Relaxed structures from a DFT study of these cases:
- the reaction SiMe2(NMe2)2 → SiMe2(NMe2)* + NMe2* (SiMe2(NMe2)2 = bis(dimethylamino)dimethylsilane) on amorphous TiO2 with 4.1 OH per nm²
- the reaction O-H* + SiMe2(NMe2)2 → O-SiMe2(NMe2)* + HNMe2 (SiMe2(NMe2)2 = bis(dimethylamino)dimethylsilane) on amorphous TiO2 with 4.1 OH per nm²
- bis(dimethylamino)dimethylsilane adsorbed on amorphous TiO2 with 4.1 OH per nm²

They can include metastable forms and reference structures, such as a clean host or a free molecule. Learned potentials proposed many of the starting structures, and made any amorphous part.

A slab (C4H17NO75SiTi36), relaxed in r2SCAN+rVV10 with the first 47 atoms held:
134
Lattice="13 0 0 -6.5 11.2583 0 0 0 32.5" pbc="T T F"
O 7.145 3.862 6
O -3.152 5.491 6.403
O 4.19 3.112 6.476
O 3.922 0.177 6.751
Ti 8.773 4.061 6.781
O -2.293 8.465 6.923
O 9.6 2.466 7.042
Ti 5.65 3.967 7.07
Ti -2.344 6.75 7.476
Ti 3.905 1.723 7.724
O 5.365 5.664 7.66
Ti -2.189 10.043 7.885
O -0.652 6.258 7.987
Ti 9.406 1.253 8.396
O 8.118 4.448 8.43
O 4.618 8.38 8.356
O 4.009 11.092 8.418
O 5.609 2.754 8.466
O 7.615 0.843 8.588
O 2.293 1.978 8.579
O -0.467 9.516 8.633
O -3.709 9.711 8.83
Ti 5.281 6.845 9.042
O 4.681 0.531 9.054
O -3.212 6.684 9.059
O 7.301 7.459 9.077
O 1.489 4.777 9.332
O 6.505 10.214 9.358
Ti 4.756 9.804 9.48
Ti 6.247 1.338 9.596
Ti 8.244 5.801 9.605
Ti 0.102 5.889 9.558
Ti -5.104 9.102 9.731
O 9.808 2.031 9.946
O 3.756 6.204 9.909
Ti 1.299 1.832 10.098
Ti 0.307 9.35 10.187
O 2.165 9.78 10.227
O -0.526 1.768 10.281
O 6.402 5.481 10.282
O 0.693 7.411 10.531
Ti 2.87 4.807 10.566
O -1.097 5.112 10.661
O 4.293 3.589 10.766
O 5.373 8.192 10.752
O -0.17 11.157 10.923
O 1.778 0.325 10.963
O 6.781 2.577 11.076
Ti 10.987 1.422 11.193
O 8.895 5.033 11.153
O 1.807 3.082 11.34
O -1.363 8.975 11.316
O 4.397 10.723 11.271
Ti 5.806 4.26 11.446
O -4.428 8.738 11.426
Ti -2.457 4.945 11.827
Ti 2.671 10.122 11.952
O 10.69 3.053 12.145
O 1.956 5.514 12.101
O 8.782 0.711 12.152
Ti 1.508 7.302 12.308
Ti -2.868 8.572 12.291
O 4.681 5.594 12.367
Ti 5.078 7.504 12.361
O 3.131 8.12 12.361
O 0.952 9.332 12.427
O -2.458 6.766 12.497
Ti 2.18 0.108 12.731
Ti 7.453 1.819 12.666
Ti -0.735 10.368 12.694
O -2.698 10.557 12.76
O 6.807 6.996 12.985
O 11.929 1.202 13.076
Ti 1.882 3.417 13.209
O 6.316 3.908 13.326
O 5.478 9.005 13.436
O 6.259 0.741 13.467
O 2.217 1.672 13.582
O -5.57 10.377 13.606
O -2.212 4.759 13.781
Ti -1.458 3.012 13.871
O 0.268 3.673 13.945
O 0.505 6.879 13.883
Ti 5.434 10.826 13.9
H 0.25 5.945 13.967
O -3.772 8.215 14.016
Ti 7.331 8.394 13.973
O 3.512 10.51 14.003
O 8.365 2.595 14.121
O -1.02 9.23 14.114
O 3.226 4.088 14.247
Ti 4.78 4.969 14.198
Ti -2.977 6.446 14.384
O 4.43 6.725 14.663
H 7.098 0.341 15.006
Ti 7.472 4.148 15.049
O 8.482 5.614 14.989
O 10.785 2.428 15.372
Ti -0.282 8.187 15.435
O 1.493 8.862 15.357
O -1.757 6.924 15.509
O 7.876 0.329 15.593
Ti 2.745 10.066 15.621
O 5.805 11.15 15.647
O 5.859 4.645 15.696
O 6.778 8.184 15.679
Ti 9.058 1.876 15.789
Ti 5.078 7.611 16.133
H 6.309 10.465 16.111
H 0.242 4.718 16.237
H 2.298 6 16.256
O 8.177 3.206 16.535
O 4.036 9.031 16.458
O 9.842 0.377 16.831
H 10.813 0.371 16.856
O -0.681 8.945 17.046
H -1.19 5.305 17.091
C -0.106 5.261 17.12
N 0.484 6.608 17.135
C 1.947 6.473 17.178
H 2.422 7.444 17.269
H 5.448 5.681 17.457
O 5.093 6.571 17.606
H 0.208 4.692 18.004
H 2.265 5.853 18.024
Si -0.256 7.843 18.198
H -2.508 6.857 18.339
H 1.814 9.055 18.845
C -1.754 7.179 19.058
C 0.986 8.569 19.366
H -1.516 6.338 19.712
H -2.197 7.965 19.674
H 1.409 7.811 20.03
H 0.501 9.325 19.988

A slab (C6H24N2O75SiTi36), relaxed in r2SCAN+rVV10 with the first 47 atoms held:
144
Lattice="13 0 0 -6.5 11.2583 0 0 0 32.5" pbc="T T F"
O 7.145 3.862 6
O -3.152 5.491 6.403
O 4.19 3.112 6.476
O 3.922 0.177 6.751
Ti 8.773 4.061 6.781
O -2.293 8.465 6.923
O 9.6 2.466 7.042
Ti 5.65 3.967 7.07
Ti -2.344 6.75 7.476
Ti 3.905 1.723 7.724
O 5.365 5.664 7.66
Ti -2.189 10.043 7.885
O -0.652 6.258 7.987
Ti 9.406 1.253 8.396
O 8.118 4.448 8.43
O 4.618 8.38 8.356
O 4.009 11.092 8.418
O 5.609 2.754 8.466
O 7.615 0.843 8.588
O 2.293 1.978 8.579
O -0.467 9.516 8.633
O -3.709 9.711 8.83
Ti 5.281 6.845 9.042
O 4.681 0.531 9.054
O -3.212 6.684 9.059
O 7.301 7.459 9.077
O 1.489 4.777 9.332
O 6.505 10.214 9.358
Ti 4.756 9.804 9.48
Ti 6.247 1.338 9.596
Ti 8.244 5.801 9.605
Ti 0.102 5.889 9.558
Ti -5.104 9.102 9.731
O 9.808 2.031 9.946
O 3.756 6.204 9.909
Ti 1.299 1.832 10.098
Ti 0.307 9.35 10.187
O 2.165 9.78 10.227
O -0.526 1.768 10.281
O 6.402 5.481 10.282
O 0.693 7.411 10.531
Ti 2.87 4.807 10.566
O -1.097 5.112 10.661
O 4.293 3.589 10.766
O 5.373 8.192 10.752
O -0.17 11.157 10.923
O 1.778 0.325 10.963
O 6.767 2.565 11.091
Ti 10.987 1.434 11.2
O 8.907 5.033 11.152
O 1.805 3.081 11.342
O -1.385 8.966 11.262
O 4.401 10.728 11.283
Ti 5.806 4.255 11.443
O -4.404 8.76 11.424
Ti -2.453 4.963 11.843
Ti 2.672 10.117 11.941
O 8.782 0.705 12.142
O 1.958 5.51 12.101
O 10.698 3.07 12.163
Ti 1.502 7.298 12.28
Ti 5.06 7.49 12.348
Ti -2.833 8.579 12.314
O 4.673 5.576 12.372
O 3.128 8.108 12.353
O 0.961 9.302 12.418
O -2.48 6.761 12.53
Ti 2.157 0.085 12.724
Ti 7.417 1.754 12.663
Ti -0.741 10.283 12.727
O -2.716 10.587 12.739
O 6.783 6.992 12.975
O 11.91 1.208 13.094
Ti 1.864 3.395 13.21
O 6.309 3.893 13.331
O 5.419 8.988 13.448
O 6.287 0.654 13.533
O 2.162 1.653 13.587
O -5.623 10.358 13.582
O -2.227 4.772 13.828
O 0.442 6.822 13.821
Ti -1.469 3.031 13.895
O -1.146 9.041 13.927
Ti 5.413 10.819 13.89
O 0.258 3.697 13.962
H 0.347 5.864 13.967
O -3.844 8.198 14.017
Ti 7.283 8.389 13.971
O 3.467 10.521 14.02
O 8.321 2.523 14.14
O 3.229 4.042 14.238
Ti 4.775 4.932 14.198
Ti -3.038 6.459 14.415
O 4.437 6.683 14.683
H 7.117 0.355 14.974
Ti 7.45 4.107 15.047
O 8.425 5.6 14.975
O 1.396 8.909 15.317
H 3.711 0.286 15.403
O 10.763 2.408 15.382
Ti -0.229 7.932 15.434
H -3.551 9.96 15.527
O -1.935 7.06 15.623
Ti 2.72 10.047 15.623
O 7.787 0.302 15.695
O 5.836 4.564 15.71
O 6.739 8.197 15.694
O 5.773 11.101 15.651
Ti 9.043 1.849 15.798
H 2.381 6.838 16.002
Ti 5.056 7.583 16.149
H 6.254 10.377 16.082
C -3.267 10.848 16.096
H 2.33 0.066 16.485
O 8.182 3.188 16.546
O 3.958 8.969 16.453
H -0.064 10.226 16.513
H 1.954 5.219 16.575
N 0.414 6.648 16.695
O -0.752 9.563 16.697
O 9.821 0.341 16.833
C 1.82 6.295 16.758
H 10.794 0.333 16.853
H 4.199 1.879 16.995
H -0.309 4.739 17.221
H 5.452 5.634 17.435
Si -2.11 10.316 17.433
H 5.875 2.171 17.493
C -0.356 5.782 17.566
H -1.397 6.088 17.605
O 5.101 6.523 17.606
H 2.245 6.519 17.744
C 4.901 1.785 17.823
H -3.076 8.12 17.878
N 4.997 0.407 18.275
C -2.798 8.973 18.503
H 4.55 2.432 18.636
H 0.064 5.807 18.58
H -3.693 9.311 19.029
H 6.948 0.575 19.081
H -2.079 8.621 19.244
C 5.939 0.247 19.369
H -0.499 10.46 19.678
H 5.633 0.839 20.239
